Relaxed structures from a DFT study of these cases:
- the reaction In* + 3 HCl(g) + CO(g) → In vacancy holding 3 H + InCl3(CO)(g) at a top In atom (originally bonded to 5 O) on bare bixbyite In2O3(111)
- the reaction InCl3* + CO(g) → InCl3(CO)* at a top In atom (originally bonded to 5 O) on bare bixbyite In2O3(111)
- the reaction InCl3(CO)* + 3 H* (on O) → In vacancy holding 3 H + InCl3(CO)(g) at a top In atom (originally bonded to 5 O) on bare bixbyite In2O3(111)
- the etch reaction 1/2 In2O3(s) + 3 HCl(g) + CO(g) → InCl3(CO)(g) + 1.5 H2O(g) of bulk In2O3 (Ia-3)
- a top In atom (originally bonded to 5 O) carrying 3 Cl (the surface has 3 H on its O atoms) on bare bixbyite In2O3(111)
- a top In atom (originally bonded to 5 O) carrying 3 Cl and 1 CO (the surface has 3 H on its O atoms) on bare bixbyite In2O3(111)

They can include metastable forms and reference structures, such as a clean host or a free molecule. Learned potentials proposed many of the starting structures, and made any amorphous part.

A slab (1 C, 3 Cl, 3 H, 48 In and 73 O atoms), relaxed in r2SCAN+rVV10 with the first 40 atoms held:
128
Lattice="14.3236 0 0 -7.1618 12.4046 0 0 0 27.5" pbc="T T F"
O -0.072 6.263 6
O 1.769 9.211 6
O -1.705 9.331 6
O 3.417 6.011 6.369
O -3.668 6.436 6.37
O 0.243 12.359 6.369
O 10.505 0.03 6.508
O 8.788 2.981 6.468
O 1.933 3.287 6.508
O 5.347 3.3 6.468
O 7.343 6.12 6.468
O 9.039 9.083 6.508
In -0.003 8.268 6.784
In 6.966 1.944 6.857
In 9.152 5.06 6.857
In 5.36 5.396 6.857
In -1.804 5.543 6.966
In 3.259 8.071 6.965
In -1.463 11.191 6.966
In 10.611 2.016 7.104
In 3.6 2.203 7.105
In 1.517 5.307 7.093
In 7.267 8.181 7.105
In -3.327 8.433 7.094
In 1.802 11.065 7.093
In 0.326 2.225 7.333
In -5.4 11.005 7.333
In 5.066 11.575 7.333
O 1.904 0.682 7.372
O 12.775 1.308 7.37
O 6.798 10.41 7.373
O 5.116 0.781 7.595
O 11.085 4.04 7.595
O 5.277 7.579 7.595
O -0.346 4.232 7.854
O 3.665 9.989 7.854
O -3.326 10.585 7.854
O 1.596 7.308 8.069
O -1.633 7.364 8.07
O 0.03 10.133 8.069
O 7.192 2.212 8.978
O 5.461 5.024 8.982
O 8.816 5.161 8.958
O 10.511 1.823 9.227
O 3.526 2.381 9.24
O 7.483 8.198 9.235
O 1.914 4.871 9.321
O -3.908 8.31 9.37
O 1.978 11.643 9.354
O 0.317 1.991 9.467
O -5.591 11.151 9.471
O 5.277 11.681 9.464
In 5.357 1.243 9.748
In 10.54 3.997 9.749
In 2.054 0.843 9.849
In 12.585 1.361 9.823
In 5.577 7.123 9.778
In 6.854 10.224 9.835
In -0.006 4.143 9.97
In 7.19 4.16 9.982
In -3.586 10.344 9.979
In 3.58 10.335 9.976
In 1.736 6.903 10.121
In -2.044 7.452 10.117
In 0.316 10.44 10.104
In 8.726 1.144 10.177
In 3.764 4.291 10.182
In 8.975 6.994 10.18
O -0.325 6.284 10.479
O 1.871 9 10.477
O -1.566 9.545 10.494
O -1.943 3.395 10.566
O 5.188 9.039 10.578
O -3.244 12.375 10.597
O 6.848 0.05 10.726
O 10.845 5.895 10.707
O 3.786 6.459 10.737
O 5.59 3.068 11.044
O 8.872 3.227 11.001
O 7.105 6.079 11.002
O 1.682 0.951 11.898
O 12.732 0.952 11.864
O 7.134 10.552 11.877
H 5.42 3.112 11.997
O 0.285 4.049 12.081
O -3.835 10.108 12.11
O 3.487 10.663 12.099
O 3.178 4.165 12.172
O 9.092 0.691 12.289
O 9.22 7.517 12.336
O 1.493 6.967 12.538
In -0.353 6.036 12.628
O -1.919 7.599 12.586
In 2.112 9.062 12.615
In -1.775 9.679 12.626
O 0.366 10.229 12.624
In 10.733 6.096 12.838
In -0.013 12.382 12.838
In -1.51 2.956 12.859
In 3.532 6.111 12.916
In 5.349 9.57 12.865
In -3.864 12.247 12.884
In 11.089 0.169 12.969
In 1.782 2.821 13.005
In 8.621 9.511 12.993
In 9.089 2.897 13.086
In 7.425 6.395 13.077
In 0.007 0.014 13.174
O -1.966 4.976 13.44
O 3.813 8.162 13.393
O -1.87 11.633 13.437
O 8.992 4.985 13.473
O 5.549 5.515 13.513
O 10.954 2.218 13.619
O 6.95 8.351 13.609
O 7.267 1.952 13.691
O 3.382 1.717 13.928
O 0.05 2 13.935
O 5.401 11.435 13.938
O -5.468 11.343 13.976
H 5.536 4.988 14.329
H 6.722 2.318 14.411
Cl 2.44 4.709 15.099
In 3.681 2.487 15.753
Cl 5.862 3.485 16.017
C 4.871 0.07 16.26
O -1.975 11.493 16.706
Cl 2.641 1.96 17.759

A slab (1 C, 3 Cl, 3 H, 48 In and 73 O atoms), relaxed in r2SCAN+rVV10 with the first 40 atoms held:
128
Lattice="14.3236 0 0 -7.1618 12.4046 0 0 0 27.5" pbc="T T F"
O -0.072 6.263 6
O 1.769 9.211 6
O -1.705 9.331 6
O 3.417 6.011 6.369
O -3.668 6.436 6.37
O 0.243 12.359 6.369
O 10.505 0.03 6.508
O 8.788 2.981 6.468
O 1.933 3.287 6.508
O 5.347 3.3 6.468
O 7.343 6.12 6.468
O 9.039 9.083 6.508
In -0.003 8.268 6.784
In 6.966 1.944 6.857
In 9.152 5.06 6.857
In 5.36 5.396 6.857
In -1.804 5.543 6.966
In 3.259 8.071 6.965
In -1.463 11.191 6.966
In 10.611 2.016 7.104
In 3.6 2.203 7.105
In 1.517 5.307 7.093
In 7.267 8.181 7.105
In -3.327 8.433 7.094
In 1.802 11.065 7.093
In 0.326 2.225 7.333
In -5.4 11.005 7.333
In 5.066 11.575 7.333
O 1.904 0.682 7.372
O 12.775 1.308 7.37
O 6.798 10.41 7.373
O 5.116 0.781 7.595
O 11.085 4.04 7.595
O 5.277 7.579 7.595
O -0.346 4.232 7.854
O 3.665 9.989 7.854
O -3.326 10.585 7.854
O 1.596 7.308 8.069
O -1.633 7.364 8.07
O 0.03 10.133 8.069
O 7.203 2.21 8.964
O 5.467 5.019 8.98
O 8.812 5.167 8.952
O 10.523 1.821 9.226
O 3.521 2.384 9.245
O 7.488 8.199 9.227
O 1.916 4.869 9.324
O 1.978 11.642 9.336
O -3.911 8.306 9.365
O 0.314 1.994 9.47
O -5.599 11.167 9.474
O 5.278 11.691 9.471
In 5.355 1.247 9.749
In 10.516 3.995 9.748
In 12.584 1.365 9.807
In 5.582 7.123 9.773
In 6.848 10.214 9.801
In 2.045 0.855 9.872
In 0.012 4.136 9.977
In 7.196 4.148 9.985
In -3.591 10.344 9.978
In 3.569 10.333 9.97
In 1.735 6.909 10.119
In -2.044 7.446 10.121
In 0.307 10.454 10.111
In 8.725 1.141 10.173
In 3.787 4.302 10.172
In 8.976 6.99 10.175
O -1.946 3.407 10.55
O -0.324 6.252 10.493
O 1.863 9.004 10.475
O -1.578 9.541 10.484
O 5.187 9.041 10.561
O -3.279 12.392 10.621
O 6.828 0.046 10.699
O 10.848 5.888 10.708
O 3.785 6.487 10.718
O 5.595 3.062 11.041
O 8.872 3.224 10.998
O 7.106 6.081 10.988
O 7.134 10.526 11.842
O 1.612 1.008 11.941
O 12.78 1.01 11.885
H 5.648 2.966 12.009
O 0.243 3.967 12.138
O 3.132 4.245 12.119
O -3.848 10.099 12.098
O 3.515 10.659 12.087
O 9.127 0.642 12.23
O 9.214 7.515 12.326
O 1.477 6.984 12.533
In -0.351 6.035 12.639
O -1.922 7.592 12.57
In 2.088 9.099 12.613
In -1.772 9.678 12.621
O 0.356 10.267 12.587
In 7.11 0.059 12.836
In -1.637 3.016 12.766
In 10.709 6.083 12.838
In 5.335 9.561 12.848
In 11.074 0.187 12.945
In 3.523 6.156 12.902
In -3.853 12.241 12.88
In 1.864 2.877 13.014
In 8.623 9.496 12.98
In 8.917 2.841 13.126
In 7.418 6.387 13.07
In 7.163 12.351 13.061
O 3.78 8.195 13.407
O -1.893 11.6 13.443
O -1.967 4.995 13.464
O 8.977 4.98 13.456
O 5.519 5.566 13.48
O 7.105 1.967 13.618
O 10.894 2.249 13.573
O 6.942 8.358 13.593
O 3.476 1.748 13.807
O -5.491 11.358 13.937
O 5.409 11.465 13.904
O 0.01 1.993 14.051
H 5.525 5.119 14.347
H -0.021 2.001 15.016
Cl 2.399 4.608 15.021
In 4.197 2.499 15.528
C 6.055 0.848 15.801
O 6.895 0.19 16.161
Cl 5.858 4.07 16.167
Cl 2.993 1.597 17.331

A slab (1 C, 3 Cl, 3 H, 48 In and 73 O atoms), relaxed in r2SCAN+rVV10 with the first 40 atoms held:
128
Lattice="14.3236 0 0 -7.1618 12.4046 0 0 0 27.5" pbc="T T F"
O -0.072 6.263 6
O 1.769 9.211 6
O -1.705 9.331 6
O 3.417 6.011 6.369
O -3.668 6.436 6.37
O 0.243 12.359 6.369
O 10.505 0.03 6.508
O 8.788 2.981 6.468
O 1.933 3.287 6.508
O 5.347 3.3 6.468
O 7.343 6.12 6.468
O 9.039 9.083 6.508
In -0.003 8.268 6.784
In 6.966 1.944 6.857
In 9.152 5.06 6.857
In 5.36 5.396 6.857
In -1.804 5.543 6.966
In 3.259 8.071 6.965
In -1.463 11.191 6.966
In 10.611 2.016 7.104
In 3.6 2.203 7.105
In 1.517 5.307 7.093
In 7.267 8.181 7.105
In -3.327 8.433 7.094
In 1.802 11.065 7.093
In 0.326 2.225 7.333
In -5.4 11.005 7.333
In 5.066 11.575 7.333
O 1.904 0.682 7.372
O 12.775 1.308 7.37
O 6.798 10.41 7.373
O 5.116 0.781 7.595
O 11.085 4.04 7.595
O 5.277 7.579 7.595
O -0.346 4.232 7.854
O 3.665 9.989 7.854
O -3.326 10.585 7.854
O 1.596 7.308 8.069
O -1.633 7.364 8.07
O 0.03 10.133 8.069
O 7.275 2.17 8.94
O 5.449 5.078 8.96
O 8.795 5.129 8.961
O 10.517 1.813 9.222
O 3.453 2.37 9.229
O 7.488 8.206 9.236
O 1.948 4.854 9.368
O -3.912 8.307 9.389
O 1.985 11.625 9.362
O 0.304 1.984 9.471
O -5.589 11.145 9.474
O 5.285 11.671 9.468
In 10.521 3.984 9.749
In 2.051 0.841 9.822
In 5.372 1.336 9.784
In 12.573 1.371 9.788
In 5.58 7.112 9.768
In 6.857 10.221 9.82
In 0.015 4.138 9.976
In 7.132 4.11 9.997
In -3.58 10.344 9.971
In 3.578 10.322 9.976
In 1.755 6.885 10.108
In -2.043 7.442 10.117
In 0.306 10.446 10.106
In 8.726 1.134 10.17
In 8.968 6.956 10.151
In 3.828 4.231 10.28
O -0.309 6.291 10.496
O 1.862 8.984 10.492
O -1.584 9.543 10.511
O -1.941 3.404 10.561
O 5.209 9.042 10.604
O -3.233 12.376 10.582
O 6.841 0.043 10.733
O 10.849 5.885 10.702
O 3.789 6.475 10.75
O 5.555 3.099 10.959
O 8.882 3.218 11.015
O 7.115 6.081 10.989
O 12.678 0.951 11.827
O 1.656 0.895 11.894
O 7.187 10.565 11.888
O 0.271 4.032 12.1
O -3.884 10.152 12.146
O 3.483 10.654 12.103
O 9.091 0.684 12.279
O 3.109 4.24 12.281
O 9.22 7.479 12.323
In -0.355 6.032 12.635
O 1.48 6.983 12.631
O -1.938 7.594 12.594
In 2.093 9.07 12.628
In -1.772 9.666 12.639
O 0.359 10.232 12.636
In -1.536 2.962 12.836
In 10.725 6.065 12.83
In -3.775 12.296 12.761
In -0.02 12.392 12.843
In 3.539 6.183 12.886
In 8.615 9.425 12.921
In 5.34 9.568 12.853
In 14.263 0.047 13.043
In 11.059 0.166 12.968
In 1.773 2.812 13.052
In 9.074 2.877 13.092
In 7.4 6.346 13.06
H 5.468 4.547 13.224
O 3.809 8.191 13.437
O -1.871 11.609 13.427
O -1.969 4.975 13.456
O 8.98 4.971 13.485
O 5.506 5.477 13.505
O 10.952 2.212 13.627
O 6.942 8.325 13.591
O 7.352 1.869 13.835
O 3.362 1.642 13.893
O 0.016 1.96 13.913
O 5.414 11.436 13.906
O -5.499 11.316 14.037
H 6.769 2.177 14.551
H -5.398 11.48 14.991
Cl 2.228 4.226 15.413
In 3.514 2.126 15.853
Cl 5.749 2.681 16.425
Cl 2.538 0.223 16.906
C 3.059 3.089 18.407
O 2.88 3.422 19.464

A slab (3 H, 47 In and 72 O atoms), relaxed in r2SCAN+rVV10 with the first 40 atoms held:
122
Lattice="14.3236 0 0 -7.1618 12.4046 0 0 0 27.5" pbc="T T F"
O -0.072 6.263 6
O 1.769 9.211 6
O -1.705 9.331 6
O 3.417 6.011 6.369
O -3.668 6.436 6.37
O 0.243 12.359 6.369
O 10.505 0.03 6.508
O 8.788 2.981 6.468
O 1.933 3.287 6.508
O 5.347 3.3 6.468
O 7.343 6.12 6.468
O 9.039 9.083 6.508
In -0.003 8.268 6.784
In 6.966 1.944 6.857
In 9.152 5.06 6.857
In 5.36 5.396 6.857
In -1.804 5.543 6.966
In 3.259 8.071 6.965
In -1.463 11.191 6.966
In 10.611 2.016 7.104
In 3.6 2.203 7.105
In 1.517 5.307 7.093
In 7.267 8.181 7.105
In -3.327 8.433 7.094
In 1.802 11.065 7.093
In 0.326 2.225 7.333
In -5.4 11.005 7.333
In 5.066 11.575 7.333
O 1.904 0.682 7.372
O 12.775 1.308 7.37
O 6.798 10.41 7.373
O 5.116 0.781 7.595
O 11.085 4.04 7.595
O 5.277 7.579 7.595
O -0.346 4.232 7.854
O 3.665 9.989 7.854
O -3.326 10.585 7.854
O 1.596 7.308 8.069
O -1.633 7.364 8.07
O 0.03 10.133 8.069
O 7.246 2.187 8.944
O 5.431 5.057 8.975
O 8.795 5.148 8.958
O 10.524 1.808 9.228
O 3.473 2.39 9.246
O 7.48 8.201 9.235
O 1.953 4.848 9.408
O -3.918 8.302 9.366
O 1.983 11.631 9.367
O 0.306 1.989 9.468
O -5.597 11.147 9.472
O 5.278 11.677 9.466
In 10.528 3.992 9.741
In 2.051 0.839 9.832
In 5.352 1.325 9.778
In 12.582 1.361 9.822
In 5.581 7.11 9.764
In 6.846 10.216 9.822
In 0.006 4.139 9.974
In 7.133 4.122 9.978
In -3.584 10.345 9.967
In 3.579 10.327 9.972
In 1.745 6.89 10.108
In -2.054 7.447 10.112
In 0.307 10.437 10.103
In 8.722 1.137 10.166
In 8.964 6.975 10.168
In 3.823 4.23 10.338
O -0.315 6.295 10.485
O 1.869 8.98 10.489
O -1.575 9.534 10.485
O -1.941 3.407 10.567
O 5.176 9.023 10.582
O -3.25 12.379 10.595
O 6.837 0.046 10.679
O 10.841 5.89 10.709
O 3.788 6.449 10.757
O 5.577 3.086 11.036
O 8.883 3.214 10.967
O 7.102 6.074 10.996
O 1.645 0.955 11.887
O 12.705 0.968 11.874
O 7.107 10.561 11.868
O 0.282 4.057 12.1
O -3.854 10.085 12.092
O 3.477 10.69 12.087
O 9.203 7.513 12.338
O 9.039 0.692 12.357
O 3.151 4.254 12.427
H 6.403 2.568 12.553
In -0.368 6.054 12.62
O 1.476 7.004 12.638
O -1.936 7.597 12.587
In 2.076 9.116 12.622
In -1.786 9.674 12.615
O 0.338 10.262 12.589
In 7.059 0.038 12.783
In -1.546 2.974 12.845
In 10.711 6.087 12.836
In -3.883 12.208 12.831
In 3.557 6.263 12.872
In 5.335 9.609 12.852
In 11.054 0.194 12.98
In 1.755 2.784 13.007
In 9.001 2.898 13.04
In 8.596 9.504 12.973
In 7.402 6.4 13.063
In 14.304 0.021 13.16
O 6.947 2.177 13.292
H 5.455 4.627 13.357
O -1.899 11.623 13.413
O -1.974 4.988 13.452
O 8.958 4.984 13.467
O 3.785 8.253 13.45
O 10.894 2.256 13.594
O 5.495 5.57 13.576
O 6.914 8.352 13.594
O 3.371 1.669 13.906
O 0.028 2.018 13.943
H 4.216 2.13 13.913
O -5.495 11.345 13.94
O 5.376 11.464 13.945

A slab (3 H, 47 In and 72 O atoms), relaxed in r2SCAN+rVV10 with the first 40 atoms held:
122
Lattice="14.3236 0 0 -7.1618 12.4046 0 0 0 27.5" pbc="T T F"
O -0.072 6.263 6
O 1.769 9.211 6
O -1.705 9.331 6
O 3.417 6.011 6.369
O -3.668 6.436 6.37
O 0.243 12.359 6.369
O 10.505 0.03 6.508
O 8.788 2.981 6.468
O 1.933 3.287 6.508
O 5.347 3.3 6.468
O 7.343 6.12 6.468
O 9.039 9.083 6.508
In -0.003 8.268 6.784
In 6.966 1.944 6.857
In 9.152 5.06 6.857
In 5.36 5.396 6.857
In -1.804 5.543 6.966
In 3.259 8.071 6.965
In -1.463 11.191 6.966
In 10.611 2.016 7.104
In 3.6 2.203 7.105
In 1.517 5.307 7.093
In 7.267 8.181 7.105
In -3.327 8.433 7.094
In 1.802 11.065 7.093
In 0.326 2.225 7.333
In -5.4 11.005 7.333
In 5.066 11.575 7.333
O 1.904 0.682 7.372
O 12.775 1.308 7.37
O 6.798 10.41 7.373
O 5.116 0.781 7.595
O 11.085 4.04 7.595
O 5.277 7.579 7.595
O -0.346 4.232 7.854
O 3.665 9.989 7.854
O -3.326 10.585 7.854
O 1.596 7.308 8.069
O -1.633 7.364 8.07
O 0.03 10.133 8.069
O 8.808 5.176 8.947
O 7.212 2.207 8.952
O 5.425 5.015 9
O 10.523 1.813 9.224
O 7.478 8.199 9.234
O 3.523 2.407 9.265
O 1.978 11.639 9.347
O 1.931 4.862 9.386
O -3.92 8.305 9.356
O 0.316 1.994 9.467
O -5.603 11.15 9.468
O 5.277 11.682 9.463
In 5.357 1.262 9.738
In 10.533 3.995 9.749
In 2.049 0.841 9.839
In 12.582 1.364 9.825
In 5.583 7.114 9.766
In 6.841 10.219 9.824
In -0.007 4.146 9.975
In 7.183 4.146 9.952
In -3.592 10.341 9.969
In 3.573 10.336 9.97
In 1.724 6.912 10.111
In -2.057 7.456 10.116
In 0.304 10.456 10.114
In 8.726 1.141 10.178
In 8.969 6.989 10.176
In 3.77 4.269 10.307
O -0.323 6.296 10.48
O 1.865 8.994 10.485
O -1.582 9.543 10.476
O -1.938 3.408 10.565
O 5.174 9.024 10.571
O -3.262 12.379 10.581
O 6.828 0.053 10.674
O 10.842 5.895 10.708
O 3.78 6.458 10.738
O 8.88 3.234 10.955
O 7.092 6.067 10.994
O 5.61 3.058 11.073
O 1.651 0.956 11.892
O 12.714 0.976 11.873
O 7.1 10.571 11.866
H 5.978 2.797 11.977
O 0.287 4.066 12.098
O -3.863 10.09 12.088
O 3.493 10.683 12.081
O 9.065 0.659 12.287
O 9.199 7.522 12.326
O 3.166 4.252 12.385
In -0.372 6.063 12.618
O 1.48 7.005 12.61
O -1.938 7.608 12.573
In 2.066 9.137 12.622
In -1.776 9.691 12.61
O 0.336 10.293 12.572
In 7.033 0.136 12.813
In 10.703 6.08 12.837
In -3.889 12.204 12.849
In -1.562 2.98 12.853
In 3.563 6.268 12.859
In 5.328 9.621 12.854
In 11.042 0.212 12.963
In 1.755 2.788 12.998
In 8.589 9.51 12.967
In 8.909 2.874 13.064
In 7.406 6.401 13.07
In 14.294 0.029 13.167
O 6.943 2.178 13.264
O 3.775 8.254 13.441
O -1.915 11.624 13.406
H 5.481 4.63 13.532
O -1.968 5 13.455
O 8.954 4.997 13.464
O 10.861 2.281 13.554
O 5.491 5.595 13.602
O 6.906 8.356 13.581
O 3.375 1.683 13.894
O 0.028 2.03 13.941
H 4.239 2.109 13.947
O -5.509 11.346 13.945
O 5.363 11.481 13.943

A molecule (1 C, 3 Cl, 1 In and 1 O atoms), relaxed in r2SCAN+rVV10:
6
pbc="F F F"
In 0.149 0.784 -0.496
Cl -1.902 0.725 -1.567
Cl 0.423 2.144 1.357
Cl 2.019 -0.042 -1.583
C -0.256 -1.337 0.85
O -0.433 -2.273 1.438

A slab (3 H, 47 In and 72 O atoms), relaxed in r2SCAN+rVV10 with the first 40 atoms held:
122
Lattice="14.3236 0 0 -7.1618 12.4046 0 0 0 27.5" pbc="T T F"
O -0.072 6.263 6
O 1.769 9.211 6
O -1.705 9.331 6
O 3.417 6.011 6.369
O -3.668 6.436 6.37
O 0.243 12.359 6.369
O 10.505 0.03 6.508
O 8.788 2.981 6.468
O 1.933 3.287 6.508
O 5.347 3.3 6.468
O 7.343 6.12 6.468
O 9.039 9.083 6.508
In -0.003 8.268 6.784
In 6.966 1.944 6.857
In 9.152 5.06 6.857
In 5.36 5.396 6.857
In -1.804 5.543 6.966
In 3.259 8.071 6.965
In -1.463 11.191 6.966
In 10.611 2.016 7.104
In 3.6 2.203 7.105
In 1.517 5.307 7.093
In 7.267 8.181 7.105
In -3.327 8.433 7.094
In 1.802 11.065 7.093
In 0.326 2.225 7.333
In -5.4 11.005 7.333
In 5.066 11.575 7.333
O 1.904 0.682 7.372
O 12.775 1.308 7.37
O 6.798 10.41 7.373
O 5.116 0.781 7.595
O 11.085 4.04 7.595
O 5.277 7.579 7.595
O -0.346 4.232 7.854
O 3.665 9.989 7.854
O -3.326 10.585 7.854
O 1.596 7.308 8.069
O -1.633 7.364 8.07
O 0.03 10.133 8.069
O 7.246 2.187 8.944
O 5.431 5.057 8.975
O 8.795 5.148 8.958
O 10.524 1.808 9.228
O 3.473 2.39 9.246
O 7.48 8.201 9.235
O 1.954 4.848 9.408
O -3.918 8.302 9.366
O 1.983 11.631 9.367
O 0.305 1.989 9.468
O -5.597 11.147 9.472
O 5.278 11.677 9.466
In 10.528 3.992 9.741
In 2.051 0.839 9.832
In 5.351 1.325 9.778
In 12.582 1.361 9.823
In 5.581 7.11 9.764
In 6.846 10.216 9.822
In 0.006 4.139 9.974
In 7.133 4.123 9.978
In -3.584 10.345 9.967
In 3.579 10.327 9.971
In 1.745 6.89 10.108
In -2.054 7.447 10.112
In 0.307 10.438 10.103
In 8.722 1.137 10.166
In 8.964 6.974 10.168
In 3.823 4.23 10.338
O -0.315 6.294 10.484
O 1.869 8.981 10.488
O -1.575 9.535 10.485
O -1.941 3.407 10.567
O 5.176 9.023 10.582
O -3.25 12.379 10.595
O 6.837 0.046 10.679
O 10.841 5.89 10.709
O 3.788 6.449 10.757
O 5.577 3.086 11.036
O 8.883 3.214 10.966
O 7.102 6.074 10.996
O 1.645 0.955 11.887
O 12.705 0.968 11.874
O 7.107 10.561 11.868
O 0.283 4.058 12.1
O -3.854 10.085 12.092
O 3.477 10.69 12.087
O 9.203 7.513 12.339
O 9.039 0.692 12.358
O 3.149 4.255 12.427
H 6.402 2.568 12.554
In -0.368 6.054 12.619
O 1.476 7.004 12.637
O -1.936 7.597 12.586
In 2.076 9.116 12.621
In -1.786 9.674 12.614
O 0.338 10.263 12.588
In 7.059 0.038 12.783
In -1.546 2.974 12.844
In 10.711 6.086 12.835
In -3.883 12.208 12.83
In 3.558 6.263 12.872
In 5.336 9.609 12.852
In 11.054 0.194 12.98
In 1.755 2.784 13.007
In 9 2.898 13.04
In 8.596 9.504 12.973
In 7.403 6.4 13.063
In 14.304 0.021 13.16
O 6.947 2.177 13.292
H 5.455 4.627 13.358
O -1.899 11.622 13.412
O -1.974 4.989 13.452
O 8.958 4.984 13.468
O 3.785 8.253 13.45
O 10.895 2.256 13.594
O 5.495 5.57 13.576
O 6.914 8.352 13.595
O 3.37 1.668 13.907
O 0.028 2.018 13.944
H 4.216 2.129 13.913
O -5.495 11.345 13.94
O 5.376 11.464 13.945

A slab (3 H, 47 In and 72 O atoms), relaxed in r2SCAN+rVV10 with the first 40 atoms held:
122
Lattice="14.3236 0 0 -7.1618 12.4046 0 0 0 27.5" pbc="T T F"
O -0.072 6.263 6
O 1.769 9.211 6
O -1.705 9.331 6
O 3.417 6.011 6.369
O -3.668 6.436 6.37
O 0.243 12.359 6.369
O 10.505 0.03 6.508
O 8.788 2.981 6.468
O 1.933 3.287 6.508
O 5.347 3.3 6.468
O 7.343 6.12 6.468
O 9.039 9.083 6.508
In -0.003 8.268 6.784
In 6.966 1.944 6.857
In 9.152 5.06 6.857
In 5.36 5.396 6.857
In -1.804 5.543 6.966
In 3.259 8.071 6.965
In -1.463 11.191 6.966
In 10.611 2.016 7.104
In 3.6 2.203 7.105
In 1.517 5.307 7.093
In 7.267 8.181 7.105
In -3.327 8.433 7.094
In 1.802 11.065 7.093
In 0.326 2.225 7.333
In -5.4 11.005 7.333
In 5.066 11.575 7.333
O 1.904 0.682 7.372
O 12.775 1.308 7.37
O 6.798 10.41 7.373
O 5.116 0.781 7.595
O 11.085 4.04 7.595
O 5.277 7.579 7.595
O -0.346 4.232 7.854
O 3.665 9.989 7.854
O -3.326 10.585 7.854
O 1.596 7.308 8.069
O -1.633 7.364 8.07
O 0.03 10.133 8.069
O 7.25 2.184 8.944
O 5.432 5.06 8.973
O 8.793 5.147 8.959
O 10.524 1.807 9.228
O 3.472 2.388 9.242
O 7.481 8.201 9.235
O 1.952 4.848 9.405
O -3.918 8.3 9.366
O 1.983 11.629 9.367
O 0.305 1.988 9.468
O -5.596 11.149 9.472
O 5.278 11.677 9.467
In 10.527 3.992 9.741
In 2.054 0.842 9.823
In 5.354 1.329 9.782
In 12.582 1.361 9.821
In 5.581 7.109 9.763
In 6.847 10.216 9.822
In 0.007 4.138 9.975
In 7.13 4.119 9.984
In -3.583 10.342 9.965
In 3.579 10.325 9.971
In 1.746 6.888 10.108
In -2.054 7.445 10.112
In 0.307 10.439 10.103
In 8.723 1.135 10.169
In 8.963 6.973 10.169
In 3.823 4.228 10.337
O -0.315 6.293 10.486
O 1.867 8.98 10.491
O -1.574 9.533 10.486
O -1.942 3.406 10.567
O 5.178 9.023 10.582
O -3.247 12.376 10.595
O 6.837 0.046 10.686
O 10.841 5.89 10.71
O 3.788 6.451 10.757
O 5.571 3.089 11.029
O 8.885 3.214 10.968
O 7.1 6.074 10.998
O 1.671 0.977 11.882
O 12.716 0.968 11.874
O 7.112 10.564 11.868
O 0.272 4.054 12.105
O -3.856 10.083 12.089
O 3.482 10.685 12.088
O 9.05 0.684 12.348
O 9.2 7.511 12.339
O 3.121 4.26 12.409
In -0.371 6.053 12.621
O 1.473 7.004 12.644
O -1.938 7.597 12.589
In 2.075 9.114 12.623
In -1.785 9.673 12.615
O 0.338 10.264 12.597
H 6.384 2.56 12.685
In 7.061 0.039 12.79
In -1.545 2.973 12.846
In 10.709 6.087 12.836
In -3.88 12.208 12.813
In 3.555 6.258 12.87
In 5.336 9.606 12.851
In 11.06 0.19 12.975
In 1.755 2.791 13.016
In 9.013 2.896 13.04
In 8.596 9.501 12.972
In 7.396 6.392 13.065
In -0.013 0.022 13.157
O 6.997 2.152 13.347
H 5.431 4.613 13.432
O 3.785 8.249 13.45
O -1.904 11.618 13.418
O -1.977 4.989 13.457
O 8.958 4.983 13.471
O 10.902 2.251 13.599
O 5.485 5.568 13.589
O 6.913 8.348 13.593
O 3.367 1.664 13.929
O -5.491 11.344 13.942
O 5.382 11.463 13.944
O 0.029 2.014 13.953
H 3.369 1.513 14.879
